Relaxed point defects in Ti2TaNC2 (P63/mmc)

Each is one defect in a periodic cell, named by the atoms that it adds and removes. Nearby atoms may have rearranged, and its site needn't be the most stable one. Unless it was free, the lattice is the bulk crystal's, which may come from another functional.

Cu in place of one Ti atom (C36CuN18Ta18Ti35), relaxed in r2SCAN:
108
Lattice="-9.1824 0 0 4.5912 -7.9522 0 0 0 15.1392" pbc="T T T"
N -4.589 -7.948 0.003
N -6.116 -5.302 0.003
N -3.061 -5.302 0.003
N 0.002 -5.299 0.001
N -7.651 -2.65 0.001
N -1.527 -2.65 0.001
N -4.589 -2.648 0.007
N -6.118 0 0.007
N -3.06 0 0.007
Ti -3.059 -7.067 1.284
Ti 0.002 -7.069 1.284
Ti 3.063 -7.067 1.284
Ti -4.589 -4.417 1.284
Ti -1.529 -4.417 1.28
Ti 1.534 -4.417 1.28
Ti -6.118 -1.765 1.284
Ti -3.06 -1.765 1.284
Ti 0.002 -1.765 1.28
C -4.589 -6.184 2.43
C -1.53 -6.184 2.424
C 1.535 -6.184 2.424
C -6.118 -3.535 2.424
C -3.06 -3.535 2.424
C 0.002 -3.533 2.421
C -7.65 -0.88 2.424
C -4.589 -0.882 2.426
C -1.528 -0.88 2.424
Ta -4.589 -7.951 3.786
Ta -1.528 -7.951 3.784
Ta 1.532 -7.951 3.784
Ta -6.119 -5.3 3.786
Ta -3.058 -5.3 3.786
Ta 0.002 -5.303 3.772
Ta -7.647 -2.648 3.772
Ta -4.589 -2.649 3.784
Ta -1.531 -2.648 3.772
C -4.589 -6.184 5.149
C -1.528 -6.188 5.136
C 1.532 -6.188 5.136
C -6.116 -3.53 5.136
C -3.062 -3.53 5.136
C 0.002 -3.533 5.11
C -7.646 -0.88 5.136
C -4.589 -0.882 5.146
C -1.532 -0.881 5.136
Ti -3.076 -7.057 6.326
Ti 0.002 -7.055 6.292
Ti 3.081 -7.057 6.326
Ti -4.589 -4.437 6.326
Ti -1.524 -4.414 6.283
Ti 1.529 -4.414 6.283
Ti -6.13 -1.772 6.292
Ti -3.048 -1.772 6.292
Ti 0.002 -1.771 6.283
N -2.982 -5.256 7.497
N 2.987 -5.256 7.497
N 0.002 -0.087 7.497
N -1.535 -7.947 7.576
N 1.54 -7.947 7.576
N 0.002 -5.292 7.553
N -4.589 -2.658 7.576
N -1.52 -2.654 7.553
N 1.525 -2.654 7.553
Ti 0.002 -3.533 8.827
Ti -1.566 -6.192 8.852
Ti 1.57 -6.192 8.851
Ti -6.094 -3.561 8.851
Ti -3.084 -3.561 8.852
Ti -4.589 -0.882 8.87
Ti -7.661 -0.846 8.851
Ti -1.516 -0.846 8.851
Cu -4.589 -6.184 9.003
C -3.032 -7.083 10.02
C 0.002 -7.063 10.001
C 3.037 -7.083 10.02
C -4.589 -4.386 10.02
C -1.533 -4.419 9.996
C 1.538 -4.419 9.996
C -6.123 -1.768 10.001
C -3.055 -1.768 10.001
C 0.002 -1.76 9.996
Ta -4.589 -7.947 11.35
Ta -6.116 -5.302 11.35
Ta -3.062 -5.302 11.35
Ta 0.002 -5.296 11.35
Ta -1.525 -2.651 11.35
Ta 1.53 -2.651 11.35
Ta -4.589 -2.628 11.38
Ta -6.101 -0.009 11.38
Ta -3.077 -0.009 11.38
C -3.055 -7.069 12.715
C 0.002 -7.064 12.724
C 3.06 -7.069 12.715
C -4.589 -4.413 12.715
C -1.529 -4.417 12.712
C 1.534 -4.417 12.712
C -6.122 -1.768 12.724
C -3.055 -1.768 12.724
C 0.002 -1.764 12.712
Ti -4.589 -6.184 13.858
Ti -1.527 -6.181 13.854
Ti 1.532 -6.181 13.854
Ti -6.122 -3.534 13.854
Ti -3.055 -3.534 13.854
Ti 0.002 -3.533 13.852
Ti -7.652 -0.885 13.854
Ti -4.589 -0.882 13.865
Ti -1.526 -0.885 13.854

Cu in place of one Ta atom (C36CuN18Ta17Ti36), relaxed in r2SCAN:
108
Lattice="-9.1824 0 0 4.5912 -7.9522 0 0 0 15.1392" pbc="T T T"
N -4.589 -7.951 0.006
N 0.002 -5.3 0.006
Ti -3.092 -7.087 1.309
Ti 0.002 -7.071 1.272
Ti 3.097 -7.087 1.309
Ti -4.589 -4.401 1.257
Ti -1.531 -4.415 1.272
Ti 1.536 -4.415 1.272
Ti -6.106 -1.774 1.257
Ti -3.072 -1.774 1.257
Ti 0.002 -1.727 1.309
C -4.589 -6.152 2.401
C -1.54 -6.19 2.44
C 1.544 -6.191 2.44
C -6.12 -3.533 2.416
C -3.058 -3.533 2.416
C 0.002 -3.519 2.44
C -7.622 -0.898 2.401
C -4.589 -0.882 2.416
C -1.556 -0.898 2.401
Ta -6.1 -5.299 3.779
Ta -3.078 -5.299 3.779
Ta 0.002 -5.3 3.784
Ta -7.639 -2.633 3.779
Ta -4.589 -2.649 3.78
Ta -1.539 -2.633 3.779
Ta -6.128 -0.016 3.779
Ta -3.049 -0.016 3.779
Cu -4.589 -7.951 4.164
C -1.537 -6.189 5.127
C 1.542 -6.189 5.127
C -6.119 -3.533 5.148
C -3.059 -3.533 5.148
C 0.002 -3.523 5.127
C -4.589 -0.883 5.148
C -4.589 -6.152 5.151
C -7.622 -0.898 5.152
C -1.555 -0.898 5.152
Ti -3.067 -7.072 6.273
Ti 0.002 -7.069 6.29
Ti 3.072 -7.072 6.273
Ti -4.589 -4.403 6.304
Ti -1.53 -4.416 6.29
Ti 1.534 -4.416 6.29
Ti -6.108 -1.772 6.304
Ti -3.07 -1.773 6.304
Ti 0.002 -1.756 6.273
N -4.589 -7.951 7.562
N -6.122 -5.295 7.573
N -3.056 -5.295 7.573
N 0.002 -5.3 7.561
N -7.646 -2.654 7.573
N -1.532 -2.654 7.573
N -4.589 -2.649 7.582
N -6.114 0.001 7.573
N -3.064 0.001 7.573
Ti -4.589 -6.184 8.848
Ti -1.529 -6.184 8.85
Ti 1.534 -6.184 8.85
Ti 0.002 -3.532 8.85
Ti -7.65 -0.882 8.848
Ti -1.528 -0.882 8.848
Ti -6.118 -3.532 8.855
Ti -3.06 -3.532 8.855
Ti -4.589 -0.884 8.855
C -3.059 -7.068 9.993
C 0.002 -7.066 9.994
C 3.064 -7.068 9.993
C -4.589 -4.419 9.997
C -1.527 -4.417 9.994
C 1.531 -4.417 9.994
C -6.122 -1.765 9.997
C -3.056 -1.765 9.997
C 0.002 -1.765 9.993
Ta -4.589 -2.649 11.349
Ta -4.589 -7.951 11.353
Ta -1.528 -7.95 11.351
Ta 1.532 -7.95 11.351
Ta -6.121 -5.301 11.351
Ta -3.057 -5.301 11.351
Ta 0.002 -5.3 11.352
Ta -7.651 -2.65 11.351
Ta -1.527 -2.65 11.351
C -3.059 -7.068 12.712
C 0.002 -7.064 12.708
C 3.064 -7.068 12.712
C -4.589 -4.419 12.704
C -1.525 -4.418 12.708
C 1.53 -4.418 12.708
C -6.121 -1.765 12.704
C -3.057 -1.765 12.704
C 0.002 -1.765 12.712
Ti -4.589 -6.181 13.862
Ti -1.532 -6.186 13.86
Ti 1.536 -6.186 13.86
Ti -6.115 -3.531 13.852
Ti -3.063 -3.531 13.852
Ti 0.002 -3.529 13.86
Ti -7.647 -0.884 13.862
Ti -4.589 -0.887 13.852
Ti -1.531 -0.884 13.862
N -6.12 -5.29 15.128
N -3.057 -5.29 15.128
N -7.641 -2.656 15.128
N -1.537 -2.656 15.128
N -4.589 -2.649 15.099
N -6.11 -0.003 15.128
N -3.068 -0.003 15.128

Cu in place of one C atom (C35CuN18Ta18Ti36), relaxed in r2SCAN:
108
Lattice="-9.1824 0 0 4.5912 -7.9522 0 0 0 15.1392" pbc="T T T"
Ti -2.915 -7.153 1.142
Ti 2.915 -7.153 1.142
Ti -4.591 -4.249 1.142
Ti 0 -7.058 1.294
Ti -1.541 -4.424 1.287
Ti 1.541 -4.424 1.287
Ti -6.131 -1.773 1.294
Ti -3.051 -1.773 1.294
Ti 0 -1.755 1.287
Cu -4.591 -6.185 2.34
C -1.53 -6.186 2.429
C 1.53 -6.186 2.429
C -6.121 -3.534 2.429
C -3.062 -3.534 2.429
C 0 -3.534 2.426
C -7.651 -0.883 2.429
C -4.591 -0.884 2.44
C -1.532 -0.883 2.429
Ta -1.544 -7.944 3.789
Ta 1.544 -7.944 3.789
Ta 0 -5.301 3.786
Ta -4.591 -2.667 3.789
Ta -1.53 -2.651 3.786
Ta 1.53 -2.651 3.786
Ta -2.983 -5.257 3.89
Ta 2.983 -5.257 3.89
Ta 0 -0.09 3.89
C -4.591 -6.185 5.098
C -4.591 -0.884 5.135
C -1.515 -6.184 5.172
C 1.515 -6.184 5.172
C -6.13 -3.522 5.172
C -3.052 -3.522 5.172
C 0 -3.534 5.161
C -7.645 -0.897 5.172
C -1.537 -0.897 5.172
Ti -3.074 -7.061 6.305
Ti 0 -7.064 6.31
Ti 3.074 -7.061 6.305
Ti -4.591 -4.433 6.305
Ti -1.522 -4.413 6.315
Ti 1.522 -4.413 6.315
Ti -6.126 -1.769 6.31
Ti -3.057 -1.769 6.31
Ti 0 -1.777 6.315
N -4.591 -7.95 7.589
N -6.12 -5.303 7.589
N -3.063 -5.303 7.589
N 0 -5.302 7.584
N -7.651 -2.65 7.584
N -1.531 -2.65 7.584
N -4.591 -2.649 7.581
N -6.12 -0.001 7.581
N -3.063 -0.001 7.581
Ti -4.591 -6.185 8.86
Ti -1.531 -6.188 8.856
Ti 1.531 -6.188 8.856
Ti -6.119 -3.534 8.856
Ti -3.064 -3.534 8.856
Ti 0 -3.534 8.856
Ti -7.65 -0.881 8.856
Ti -4.591 -0.884 8.851
Ti -1.532 -0.881 8.856
C -3.06 -7.069 10
C 0 -7.068 9.995
C 3.06 -7.069 10
C -4.591 -4.417 10
C -1.532 -4.419 9.997
C 1.532 -4.419 9.997
C -6.123 -1.768 9.995
C -3.06 -1.768 9.995
C 0 -1.766 9.997
Ta -4.591 -7.95 11.349
Ta -6.12 -5.302 11.349
Ta -3.062 -5.302 11.349
Ta -4.591 -2.649 11.348
Ta -6.12 -0.001 11.348
Ta -3.063 -0.001 11.348
Ta 0 -5.301 11.351
Ta -1.53 -2.651 11.351
Ta 1.53 -2.651 11.351
C -3.06 -7.069 12.707
C 0 -7.067 12.7
C 3.06 -7.069 12.707
C -4.591 -4.417 12.707
C -1.524 -4.414 12.698
C 1.524 -4.414 12.698
C -6.123 -1.768 12.7
C -3.059 -1.768 12.7
C 0 -1.775 12.698
Ti -4.591 -6.185 13.845
Ti -1.529 -6.167 13.839
Ti 1.529 -6.167 13.839
Ti -6.138 -3.542 13.839
Ti -3.045 -3.542 13.839
Ti -7.667 -0.893 13.839
Ti -1.516 -0.893 13.839
Ti 0 -3.534 13.858
Ti -4.591 -0.884 13.863
N -3.041 -5.29 15.112
N 0 -5.298 15.134
N 3.041 -5.29 15.112
N -1.527 -2.653 15.134
N 1.527 -2.653 15.134
N -4.591 -2.621 15.114
N -6.096 -0.015 15.114
N -3.087 -0.015 15.114
N 0 -0.023 15.112

Cu in place of one N atom (C36CuN17Ta18Ti36), relaxed in r2SCAN:
108
Lattice="-9.1824 0 0 4.5912 -7.9522 0 0 0 15.1392" pbc="T T T"
Cu -4.587 -7.95 0.001
N -1.504 -7.951 0.001
N 1.509 -7.951 0.001
N -6.131 -5.279 0.001
N -3.046 -5.279 0.001
N -7.637 -2.67 0.001
N -1.539 -2.67 0.001
N -4.589 -2.649 0.003
Ti 0.002 -7.083 1.261
Ti -2.927 -6.992 1.343
Ti 2.933 -6.993 1.344
Ti -4.589 -4.424 1.307
Ti -1.542 -4.409 1.261
Ti 1.546 -4.409 1.261
Ti 0.002 -1.916 1.344
Ti -6.125 -1.762 1.307
Ti -3.052 -1.762 1.306
C -4.589 -6.181 2.427
C -6.117 -3.532 2.44
C -3.062 -3.531 2.44
C -7.647 -0.884 2.427
C -4.589 -0.886 2.44
C -1.531 -0.884 2.427
C -1.502 -6.169 2.464
C 1.506 -6.169 2.464
C 0.002 -3.563 2.464
Ta -4.589 -7.951 3.769
Ta -6.119 -5.295 3.807
Ta -3.06 -5.295 3.807
Ta 0.002 -5.3 3.815
Ta -7.645 -2.652 3.807
Ta -1.534 -2.652 3.807
Ta -4.589 -2.65 3.798
Ta -6.115 -0.003 3.807
Ta -3.064 -0.003 3.807
C -4.589 -6.185 5.145
C -7.651 -0.882 5.145
C -1.528 -0.882 5.145
C -1.531 -6.186 5.158
C 1.535 -6.186 5.158
C -6.117 -3.532 5.155
C -3.063 -3.531 5.155
C 0.002 -3.53 5.158
C -4.589 -0.887 5.155
Ti -3.062 -7.069 6.291
Ti 0.002 -7.067 6.293
Ti 3.065 -7.069 6.291
Ti -4.589 -4.413 6.297
Ti -1.528 -4.417 6.293
Ti 1.532 -4.417 6.293
Ti -6.116 -1.768 6.297
Ti -3.062 -1.768 6.298
Ti 0.002 -1.764 6.291
N -4.589 -7.951 7.57
N -1.531 -7.951 7.571
N 1.535 -7.951 7.57
N -6.118 -5.303 7.57
N -3.06 -5.303 7.571
N 0.002 -5.3 7.575
N -7.651 -2.647 7.57
N -4.589 -2.65 7.566
N -1.527 -2.647 7.57
Ti -4.589 -6.186 8.85
Ti -1.525 -6.182 8.844
Ti 1.53 -6.182 8.843
Ti -6.119 -3.533 8.848
Ti -3.059 -3.533 8.848
Ti 0.002 -3.537 8.843
Ti -7.652 -0.881 8.85
Ti -4.589 -0.883 8.848
Ti -1.526 -0.881 8.85
C -3.059 -7.067 9.996
C 0.003 -7.064 9.986
C 3.064 -7.068 9.996
C -4.589 -4.42 9.983
C -1.525 -4.418 9.986
C 1.529 -4.418 9.986
C -6.122 -1.764 9.983
C -3.056 -1.764 9.983
C 0.002 -1.765 9.996
Ta -1.523 -7.947 11.333
Ta 1.528 -7.947 11.334
Ta -3.053 -5.298 11.334
Ta 0.003 -5.3 11.343
Ta 3.058 -5.298 11.333
Ta -1.527 -2.655 11.334
Ta 1.532 -2.655 11.333
Ta -4.588 -2.649 11.327
Ta -4.589 -7.951 11.372
C -3.055 -7.065 12.714
C 0.003 -7.064 12.701
C 3.061 -7.065 12.714
C -4.589 -4.386 12.677
C -1.525 -4.418 12.701
C 1.53 -4.418 12.701
C -6.093 -1.781 12.677
C -3.084 -1.781 12.677
C 0.003 -1.769 12.714
Ti -1.534 -6.187 13.834
Ti 1.54 -6.187 13.834
Ti -4.588 -6.033 13.798
Ti 0.003 -3.525 13.834
Ti -7.519 -0.957 13.798
Ti -1.656 -0.956 13.798
Ti -6.133 -3.541 13.879
Ti -3.044 -3.54 13.879
Ti -4.588 -0.866 13.879
N 0.002 -5.3 15.137
